Relaxed structures: amorphous In63Zn19Ga18 oxide

A learned potential made each cell by melting and quenching, and DFT then relaxed it at 0 K.

A cell of the glass, with its volume free (Ga8In26O59Zn8), relaxed in r2SCAN+rVV10:
101
Lattice="10.9004 0 0 0 10.9004 0 0 0 10.9004" pbc="T T T"
O 1.131 0.021 0.03
In 1.585 3.907 0.221
O 3.522 7.166 0.344
O 6.939 7.554 0.368
O 4.518 9.855 0.371
O 7.294 10.596 0.556
O 3.838 1.535 0.726
In 9.622 5.422 0.662
Ga 1.704 7.249 0.776
Zn 5.63 0.711 0.947
Ga 4.794 5.844 1.249
In 7.347 3.311 1.332
O 3.464 4.415 1.319
O 9.863 8.692 1.322
O 0.808 5.766 1.453
Ga 3.946 8.666 1.647
In 0.266 10.193 1.781
O 9.273 3.68 1.937
Zn 8.038 7.934 1.917
O 1.482 2.596 1.981
O 1.991 8.655 1.991
O 6.086 4.748 2.196
O 9.727 0.708 2.328
O 8.998 6.344 2.429
In 2.951 0.903 2.461
O 4.873 7.285 2.528
O 6.489 1.67 2.599
In 7.879 0.068 2.809
In 10.538 2.502 2.978
O 4.079 9.98 3.123
In 2.715 3.925 3.228
O 7.327 9.094 3.257
O 1.318 0.046 3.474
In 10.734 6.202 3.47
O 3.685 2.107 3.993
O 0.725 4.339 3.954
In 5.874 5.17 4.177
In 5.59 8.565 4.232
In 2.369 9.167 4.255
O 3.813 5.046 4.517
In 5.765 1.842 4.563
O 1.262 7.347 4.555
O 10.136 2.211 5.04
O 6.525 6.846 5.044
O 7.461 0.694 5.053
O 3.828 8.017 5.253
O 6.718 3.612 5.377
O 9.805 6.157 5.489
O 10.323 9.791 5.717
In 0.454 0.662 5.832
Zn 10.746 7.91 5.786
Zn 3.205 1.348 5.864
In 0.138 4.075 5.938
In 2.945 6.302 5.985
O 5.61 9.776 6
O 2.314 10.48 5.976
In 8.372 2.261 6.328
O 1.695 2.503 6.418
In 8.009 6.726 6.42
O 4.95 1.821 6.494
Ga 7.212 10.323 6.667
O 8.173 8.695 7.027
O 1.355 5.321 7.056
Zn 4.696 8.655 7.233
O 8.653 0.431 7.385
O 9.669 3.635 7.359
O 4.134 5.091 7.393
In 5.815 3.783 7.498
Ga 9.723 9.726 7.623
O 0.126 8.142 7.707
O 7.236 5.418 7.782
O 2.994 7.685 7.768
In 1.869 9.447 7.913
O 0.413 0.116 8.015
In 2.561 3.625 8.079
O 7.442 2.648 8.245
Zn 4.828 0.928 8.254
O 6.358 10.641 8.591
O 3.471 10.499 8.663
O 4.374 2.778 8.841
In 0.455 6.264 8.802
O 5.618 7.725 8.763
Ga 9.081 3.564 9.126
In 3.967 6.422 9.196
O 9.28 9.868 9.472
In 7.875 0.827 9.61
Ga 0.342 1.11 9.615
O 1.668 2.414 9.608
O 2.27 5.235 9.588
In 7.138 6.224 9.681
O 9.321 6.824 9.812
O 9.615 1.923 9.937
O 10.676 4.512 9.932
O 0.878 7.91 10.18
In 6.206 9.189 10.193
Zn 3.048 0.176 10.429
O 5.303 5.228 10.4
Ga 9.948 8.478 10.393
O 8.051 4.456 10.48
Zn 4.7 3.233 10.709
O 6.419 2.196 10.777

A cell of the glass, with its volume free (Ga7In27O59Zn8), relaxed in r2SCAN+rVV10:
101
Lattice="10.8639 0 0 0 10.8639 0 0 0 10.8639" pbc="T T T"
In 8.008 10.382 0.035
In 4.815 1.353 0.097
O 4.97 6.201 0.12
O 5.444 3.402 0.211
Ga 9.388 5.301 0.305
O 1.582 7.579 0.268
O 2.676 4.228 0.456
Zn 1.313 5.684 0.727
In 6.62 7.455 0.786
Ga 0.255 8.756 0.787
O 1.159 10.431 0.778
In 3.535 7.813 0.963
O 8.681 1.227 1.198
Ga 4.383 4.801 1.271
O 0.253 2.599 1.424
In 7.23 2.955 1.408
O 3.34 1.472 1.612
Zn 2.035 2.996 1.816
O 10.45 5.611 1.795
O 7.772 9.22 1.769
O 6.051 1.187 2.065
O 5.222 8.408 2.054
O 3.293 6.047 2.249
O 7.616 6.281 2.188
O 10.715 8.507 2.567
In 2.199 10.825 2.596
O 5.443 4.101 2.729
O 2.801 8.867 2.819
In 9.866 1.807 2.908
In 8.851 7.749 2.979
O 8.239 3.528 3.212
In 7.031 10.515 3.234
In 4.604 2.176 3.33
O 2.811 3.405 3.601
O 0.504 0.483 3.695
In 10.332 4.879 3.751
Ga 4.545 8.324 3.824
In 6.937 5.289 3.86
In 1.286 7.968 4.028
O 8.482 0.848 4.219
In 3.181 5.46 4.239
O 3.299 0.667 4.264
O 1.151 5.941 4.304
O 5.516 6.773 4.422
O 10.662 3.013 4.501
O 9 6.267 4.572
O 8.497 9.094 4.561
O 5.52 9.795 4.594
In 1.766 2.14 4.977
Zn 7.633 2.495 4.973
O 5.722 1.808 5.104
O 3.175 7.696 5.103
In 10.067 10.54 5.264
O 6.759 4.315 5.707
Ga 4.554 0.27 5.773
O 0.348 8.741 5.752
Zn 9.353 7.574 5.996
Zn 7.16 9.442 6.033
O 4.065 5.04 6.066
O 0.517 0.991 6.428
O 3.523 1.799 6.532
O 1.56 3.654 6.477
In 5.461 6.607 6.531
O 7.327 7.642 6.702
O 8.625 2.396 6.776
In 4.953 3.243 6.752
In 10.608 2.969 7.044
In 2.441 8.336 7.046
O 3.42 10.172 7.042
O 8.813 10.287 7.023
O 6.02 10.662 7.116
Zn 2.562 5 7.38
In 7.799 4.242 7.547
O 9.75 4.906 7.485
O 1.586 6.583 7.747
In 2.122 0.892 7.765
O 4.38 7.776 7.858
In 7.49 1.039 8.025
O 9.776 7.656 7.997
O 6.371 2.836 8.231
O 6.449 5.661 8.284
Ga 10.815 6.144 8.421
In 10.135 9.748 8.544
O 3.751 4.013 8.577
In 7.783 7.305 8.709
In 5.121 9.547 8.732
O 1.338 9.892 8.686
O 0.679 2.389 9.003
O 9.114 0.666 9.377
Zn 5.292 4.72 9.535
O 3.072 1.173 9.684
Zn 2.362 3.208 9.665
O 6.78 8.725 9.846
O 6.291 0.415 9.881
O 0.049 5.321 10.044
Ga 2.299 10.386 10.229
In 10.08 2.156 10.545
O 8.207 6.515 10.528
O 9.73 9.096 10.51
O 3.871 9.489 10.466
O 8.593 3.667 10.785

A cell of the glass, with its volume free (Ga8In26O59Zn8), relaxed in r2SCAN+rVV10:
101
Lattice="10.9104 0 0 0 10.9104 0 0 0 10.9104" pbc="T T T"
Zn 9.863 4.591 0.046
O 6.042 6.764 0.193
O 9.056 6.216 0.549
O 6.423 9.381 0.489
Zn 6.068 4.734 0.564
Ga 2.342 7.745 0.695
O 9.226 9.252 0.768
O 0.357 3.519 0.991
O 7.793 3.891 1.037
In 2.58 4.115 0.976
O 9.208 1.219 1.358
O 6.647 1.35 1.489
In 0.493 1.217 1.604
O 4.686 3.725 1.607
In 4.565 1.396 1.733
O 1.049 7.062 1.903
In 7.738 10.447 1.863
O 2.565 1.891 1.994
In 5.526 7.783 2.015
Ga 8.301 5.63 2.177
O 3.472 7.953 2.277
In 10.475 8.426 2.304
O 0.83 10.146 2.645
O 6.471 5.91 2.714
In 8.121 2.436 2.781
O 8.957 7.189 2.947
Zn 0.126 4.141 3.043
O 2.173 4.409 2.976
O 4.359 10.648 2.978
O 6.727 8.986 3.246
O 9.087 4.314 3.337
O 0.159 2.087 3.504
In 5.1 4.506 3.571
In 2.178 6.412 3.583
O 8.072 0.477 3.785
In 2.744 9.614 3.808
In 2.284 2.326 4.038
O 6.806 3.277 4.229
Zn 0.103 0.184 4.261
Zn 8.023 8.072 4.369
Zn 5.647 10.122 4.372
O 0.309 5.718 4.455
O 4.1 6.106 4.464
O 9.849 9.153 4.542
O 4.18 3.095 4.836
O 1.826 8.035 4.929
O 2.043 0.349 5.011
In 8.147 4.645 5.269
Ga 8.615 10.697 5.402
In 10.743 7.504 5.561
O 4.283 9.019 5.58
O 8.453 6.672 5.703
O 5.363 0.399 5.806
O 1.674 3.203 5.823
O 10.204 0.521 6.024
In 5.98 2.306 6.023
Zn 0.41 4.569 6.016
O 7.609 9.318 6.225
In 3.863 7.095 6.293
Ga 3.316 3.628 6.488
O 9.549 3.904 6.604
O 7.765 1.177 6.668
O 6.582 4.229 6.692
In 1.245 0.331 6.974
Ga 4.446 10.27 6.984
O 3.143 5.271 7.235
O 0.144 6.277 7.213
O 4.295 2.402 7.421
In 7.511 7.391 7.401
In 9.459 2.022 7.576
O 5.508 7.098 7.673
O 0.584 2.004 7.906
O 2.97 10.584 8.018
O 0.483 9.621 8.113
In 7.493 10.458 8.069
Zn 9.715 5.118 8.249
O 2.844 7.64 8.156
Ga 6.729 4.362 8.521
O 5.564 10.035 8.51
O 7.954 5.752 8.736
In 1.734 5.967 8.666
O 8.372 8.629 8.886
Ga 2.152 9.163 8.987
O 6.654 2.554 9.159
O 8.843 0.499 9.283
In 4.518 2.531 9.438
O 9.39 3.16 9.492
O 0.317 4.845 9.484
In 4.57 6.774 9.523
O 5.239 4.693 9.606
In 0.704 2.674 9.802
In 10.353 10.003 9.928
O 2.696 3.26 10.027
Ga 5.032 10.03 10.308
O 3.748 8.707 10.379
O 1.123 8.643 10.487
O 0.665 0.694 10.555
O 4.464 0.816 10.638
In 8.033 2.048 10.661
O 2.851 6.107 10.724
In 7.92 7.738 10.684

A cell of the glass, with its volume free (Ga7In27O59Zn8), relaxed in r2SCAN+rVV10:
101
Lattice="10.9086 0 0 0 10.9086 0 0 0 10.9086" pbc="T T T"
In 0.496 4.873 0.083
O 9.95 8.587 0.306
O 4.449 10.904 0.281
O 6.317 2.665 0.443
O 7.71 10.675 0.431
In 7.5 4.543 0.561
O 7.652 6.696 0.678
O 2.077 8.519 0.651
In 5.932 9.491 0.687
In 10.414 2.03 0.817
In 3.642 6.63 0.804
O 0.285 0.017 0.979
O 9.448 4.054 0.986
In 2.486 10.837 1.108
In 4.368 3.086 1.261
O 5.108 7.859 1.707
O 0.372 6.131 1.776
In 9.466 9.929 1.833
In 7.05 1.242 1.963
O 3.654 4.853 2.002
O 3.008 1.746 2.078
O 0.666 3.248 2.055
Ga 1.135 7.742 2.071
O 9.096 1.094 2.392
O 6.688 4.888 2.5
O 5.944 10.467 2.582
In 7.217 6.88 2.767
In 10.223 4.67 2.942
O 5.612 2.4 2.986
O 2.699 7.134 2.993
O 8.214 8.807 3.125
O 2.83 10.138 3.071
O 0.156 8.886 3.171
Zn 1.718 2.513 3.483
In 4.208 8.618 3.539
In 4.343 0.843 3.551
Ga 2.895 5.363 3.588
O 9.053 6.219 3.707
Zn 6.78 3.685 3.992
O 8.921 3.49 4.153
Zn 1.244 10.197 4.203
O 1.391 4.532 4.311
O 5.976 7.596 4.388
O 0.557 1.156 4.478
In 9.43 1.499 4.543
In 9.865 7.82 4.603
In 7.071 9.685 4.715
O 7.51 0.793 4.754
O 4.915 10.271 4.835
O 3.179 1.993 4.904
O 4.074 5.21 5.059
O 3.55 8.091 5.603
Ga 4.867 6.777 5.712
O 9.231 9.418 5.719
O 6.322 3.201 5.821
Zn 8.845 4.116 5.998
O 0.329 6.912 6.054
O 1.474 9.982 6.118
Zn 1.802 1.262 6.174
In 4.282 3.306 6.175
In 1.409 4.892 6.382
Zn 7.139 1.514 6.566
O 9.013 2.184 6.649
O 8.258 5.803 6.593
O 6.515 9.703 6.779
In 4.407 10.004 6.753
In 1.96 8.031 7.036
O 2.373 3.188 7.184
In 10.463 10.239 7.184
O 10.511 4.444 7.289
O 5.625 7.078 7.319
O 2.611 6.049 7.645
O 0.531 1.134 7.719
In 9.925 6.517 7.738
O 3.881 0.908 7.79
O 4.933 4.307 7.956
In 6.802 5.61 8.061
Ga 7.369 9.018 8.222
O 0.273 8.528 8.316
O 3.429 8.97 8.324
In 10.119 2.69 8.38
O 6.714 1.194 8.483
O 8.829 10.163 8.586
O 8.155 7.417 8.757
In 2.255 1.972 8.97
Zn 4.759 7.738 8.958
Ga 3.518 5.083 9.066
In 5.754 2.807 9.265
O 7.395 4.216 9.393
Zn 3.982 10.589 9.392
O 6.008 9.164 9.518
Ga 8.004 0.517 9.647
O 10.168 6.026 9.754
O 2.034 0.083 9.92
O 9.178 1.834 10.026
O 0.674 3.006 9.977
O 3.769 3.156 10.046
O 4.845 6.148 9.994
In 0.668 9.387 10.171
O 2.316 5.635 10.415
Ga 8.981 7.226 10.487

A cell of the glass, with its volume free (Ga8In26O59Zn8), relaxed in r2SCAN+rVV10:
101
Lattice="10.9418 0 0 0 10.9418 0 0 0 10.9418" pbc="T T T"
In 5.076 0.719 0.093
O 10.061 10.112 0.1
O 7.801 7.686 0.258
O 6.546 10.205 0.361
O 9.445 2.293 0.54
O 6.61 2.098 0.629
O 3.897 2.722 0.567
O 10.343 5.407 0.636
O 1.367 7.822 0.57
Zn 2.459 9.695 0.94
In 5.541 3.939 1.243
O 1.027 1.887 1.596
Zn 10.673 3.642 1.639
Ga 0.77 6.325 1.555
O 3.854 0.112 1.699
Zn 2.886 1.771 1.942
Zn 10.066 9.415 1.908
Ga 7.527 7.452 2.062
O 1.342 4.679 2.225
In 7.987 1.841 2.262
O 4.171 5.153 2.254
O 5.823 8.047 2.291
O 1 10.006 2.371
O 9.115 0.133 2.751
O 8.679 8.585 2.945
O 8.266 6.012 2.965
In 5.028 9.915 3.018
In 0.068 0.848 3.089
O 6.528 3.322 3.075
O 9.756 2.75 3.166
O 0.349 7.025 3.231
O 3.401 8.568 3.345
O 6.54 0.524 3.375
Ga 2.695 4.397 3.379
In 4.53 6.841 3.385
O 3.418 2.68 3.579
In 1.444 8.655 3.977
Zn 7.315 4.825 4.102
In 5.477 2.007 4.405
In 9.515 7.148 4.389
In 8.039 10.024 4.39
O 3.949 0.428 4.83
O 3.219 5.581 4.778
O 5.917 6.104 4.833
O 10.529 9.193 4.811
O 5.991 9.335 4.947
O 1.262 3.817 4.98
O 0.587 1.124 5.058
In 10.182 3.011 5.154
In 2.498 1.958 5.385
O 8.235 3.836 5.426
Ga 4.689 5.091 5.849
O 1.822 7.681 5.813
O 8.13 8.068 5.796
O 8.799 0.256 5.933
O 4.777 3.269 5.91
In 1.258 5.704 6.005
Ga 4.889 10.38 6.076
O 10.078 6.092 6.195
In 10.788 10.512 6.389
In 6.177 7.672 6.6
O 5.992 0.81 6.681
O 4.36 8.919 7.044
O 1.834 10.329 7.091
O 10.212 2.798 7.18
Ga 2.541 8.615 7.197
O 2.722 2.02 7.422
In 8.611 4.375 7.355
O 5.04 6.025 7.358
In 9.148 7.633 7.586
In 7.703 10.828 7.641
Zn 1.054 2.975 7.831
In 4.971 2.366 7.859
O 1.484 4.891 7.852
O 9.984 9.527 8.067
O 7.646 6.163 8.219
O 6.801 3.507 8.277
O 6.986 8.932 8.277
Zn 2.645 0.362 8.61
O 1.931 7.869 8.736
Ga 5.838 5.192 8.943
O 4.487 0.741 9.103
O 4.353 3.948 9.111
O 8.279 0.907 9.286
O 9.399 4.3 9.317
O 10.195 7.046 9.338
In 0.395 5.213 9.57
In 0.333 8.886 9.729
O 1.248 2.863 9.83
In 7.953 2.835 10.022
O 5.165 6.614 9.987
O 1.568 10.691 10.135
Ga 2.92 3.671 10.227
In 5.995 8.499 10.232
In 3.161 7.149 10.263
In 8.575 5.986 10.379
O 2.223 5.341 10.645
In 0.17 1.199 10.729
Zn 8.271 10.546 10.721
O 6.9 4.686 10.754
O 3.977 8.981 10.803

A cell of the glass, with its volume free (Ga7In27O59Zn8), relaxed in r2SCAN+rVV10:
101
Lattice="10.8434 0 0 0 10.8434 0 0 0 10.8434" pbc="T T T"
O 9.168 3.481 0.245
O 4.92 6.236 0.293
Zn 0.207 8.006 0.261
O 1.134 4.36 0.415
O 4.935 9.28 0.636
O 1.975 7.273 0.912
O 9.143 6.105 0.971
O 7.164 1.315 1.149
In 8.862 10.704 1.119
O 7.47 9.141 1.16
In 0.092 2.703 1.363
O 1.924 10.064 1.54
O 10.217 9.066 1.629
O 4.298 1.319 1.749
Zn 2.102 5.395 1.735
Ga 8.667 4.513 1.793
Zn 3.756 10.353 1.899
In 5.466 5.442 2.102
In 8.791 7.677 2.308
Ga 5.941 8.92 2.34
O 9.887 1.036 2.381
O 7.031 4.143 2.508
O 3.636 4.376 2.595
Zn 6.094 1.411 2.682
Zn 2.253 8.106 2.68
O 6.675 7.231 2.798
O 10.02 3.943 2.886
O 1.242 2.09 3.022
In 0.723 10.694 3.11
O 4.135 8.823 3.163
In 3.226 2.348 3.383
O 2.218 6.321 3.586
O 6.2 10.418 3.583
O 8.641 9.118 3.951
O 5.159 2.244 4.214
O 9.252 6.589 4.226
O 1.022 8.796 4.164
In 10.225 2.447 4.294
O 5.421 5.441 4.332
O 2.767 0.345 4.418
Ga 3.536 5.222 4.384
In 8.1 0.069 4.617
In 6.649 3.626 4.661
O 8.138 2.094 4.791
O 10.538 0.417 4.905
In 7.075 6.834 4.901
In 4.48 9.989 4.999
O 2.863 3.615 5.238
In 10.069 8.371 5.243
Zn 2.066 7.523 5.297
O 5.885 8.328 5.832
O 7.685 4.987 5.872
O 10.667 3.618 6.017
O 3.289 6.134 6.044
In 9.671 5.496 6.085
In 1.374 0.03 6.188
O 3.097 8.953 6.444
In 4.144 2.408 6.474
O 5.255 0.46 6.553
O 0.654 6.494 6.56
O 8.45 7.649 6.562
O 6.072 3.159 6.767
O 7.973 10.544 6.757
In 1.881 4.727 6.917
O 0.17 9.215 6.943
Zn 7.022 1.448 7.059
Ga 7.086 8.921 7.219
O 2.721 1.114 7.285
In 4.486 7.361 7.263
O 0.009 1.001 7.641
Ga 10.222 2.689 7.642
Ga 7.164 4.476 7.789
O 5.888 5.95 7.947
O 8.413 2.584 8.02
O 3.357 3.786 8.09
O 8.914 5.26 8.239
In 1.321 7.986 8.285
In 9.615 10.342 8.339
In 4.081 10.66 8.275
O 5.508 9.027 8.429
O 0.567 3.877 8.527
Zn 8.899 7.141 8.581
O 3.103 6.685 8.801
O 8.076 8.801 8.892
O 2.764 9.282 9.319
In 4.741 4.922 9.429
O 6.601 3.927 9.536
O 10.725 6.921 9.468
O 5.809 0.899 9.559
In 2.153 2.972 9.719
O 0.13 9.447 9.677
O 3.207 1.025 9.901
O 8.527 0.325 9.953
In 10.266 4.992 10.041
In 7.67 2.268 10.119
In 6.623 9.811 10.153
In 1.551 10.709 10.42
O 0.63 1.694 10.506
In 3.654 7.798 10.578
Ga 4.664 1.749 10.808
O 3.996 3.462 10.752
